Relaxed structures: Ge0.875Sn0.125/Ge on Ge0.96875Sn0.03125(001)

Each layer is strained to the substrate's lattice, and an alloy is one quasirandom cell.

A superlattice of the two layers (Ge91Sn5), relaxed in r2SCAN:
96
Lattice="8.0299 0 0 0 8.0299 0 0 0 34.4036" pbc="T T T"
Ge 8.011 4.043 0.725
Ge 8.025 7.995 0.746
Ge 4.033 4.013 0.759
Ge 4.025 8.027 0.778
Ge 1.992 4.041 2.113
Ge 6.039 4.026 2.19
Ge 1.995 8 2.166
Ge 6.041 8.01 2.194
Ge 1.922 2.033 3.479
Ge 6.113 2.004 3.579
Ge 2.02 5.99 3.6
Ge 6.015 6.017 3.649
Ge 0.053 2.027 5.024
Sn 3.969 2.022 5.033
Ge 0.025 6 5.023
Ge 3.994 5.992 5.082
Ge 0.105 8.02 6.397
Ge 0.026 4.025 6.488
Ge 3.892 7.951 6.518
Ge 3.999 4.074 6.609
Sn 6.05 0.053 7.911
Ge 6.063 3.987 7.928
Ge 1.976 4.047 8.007
Ge 1.96 7.992 7.996
Ge 1.925 2.005 9.374
Ge 6.118 2.106 9.448
Ge 1.983 6.02 9.496
Sn 6.023 5.952 9.586
Ge 0.027 2.033 10.928
Sn 4 2.028 10.935
Ge 0.105 6.012 11.031
Ge 3.892 6.007 11.048
Ge 0.022 0.009 12.376
Ge 0.048 4.017 12.414
Ge 3.966 4.077 12.524
Ge 3.991 7.97 12.484
Ge 6.056 4.05 13.829
Ge 6.056 7.998 13.825
Ge 1.97 4.023 13.924
Ge 1.971 8.028 13.874
Ge 6.105 2.008 15.192
Ge 1.922 1.998 15.272
Ge 1.98 6.037 15.332
Ge 6.048 6.026 15.306
Sn 4.035 2.005 16.741
Ge 8.008 2.004 16.726
Ge 4.02 6.03 16.728
Ge 8.022 6.029 16.762
Ge 8.018 0.006 18.17
Ge 8.022 4.012 18.16
Ge 4.022 4.109 18.233
Ge 4.026 7.939 18.243
Ge 1.991 4.032 19.602
Ge 6.039 4.037 19.618
Ge 1.991 8.014 19.606
Ge 6.039 8.009 19.627
Ge 2.011 2.009 21.004
Ge 6.02 2.01 21.012
Ge 1.98 6.022 21.038
Ge 6.05 6.021 21.055
Ge 0.002 2.008 22.426
Ge 4.014 2.008 22.429
Ge 4.012 6.021 22.429
Ge 0.004 6.021 22.477
Ge 4.014 0 23.845
Ge 4.014 4.015 23.846
Ge 0.002 0.011 23.861
Ge 0.003 4.003 23.862
Ge 2.011 0.003 25.267
Ge 6.02 0.002 25.266
Ge 2.011 4.01 25.267
Ge 6.02 4.01 25.266
Ge 2.011 2.007 26.681
Ge 6.021 2.006 26.682
Ge 2.009 6.021 26.677
Ge 6.023 6.021 26.678
Ge 0.003 2.007 28.092
Ge 4.015 2.007 28.091
Ge 0.003 6.02 28.093
Ge 4.015 6.02 28.092
Ge 0.004 -0.001 29.505
Ge 4.013 0.002 29.5
Ge 0.003 4.012 29.509
Ge 4.015 4.009 29.504
Ge 2.013 0.001 30.922
Ge 6.02 0.003 30.907
Ge 2.013 4.009 30.925
Ge 6.021 4.008 30.917
Ge 2.008 2.003 32.347
Ge 6.025 2 32.333
Ge 2.02 6.021 32.329
Ge 6.013 6.026 32.309
Ge 8.021 6.025 33.702
Ge 4.024 2 33.756
Ge 8.024 2 33.759
Ge 4.027 6.024 33.752
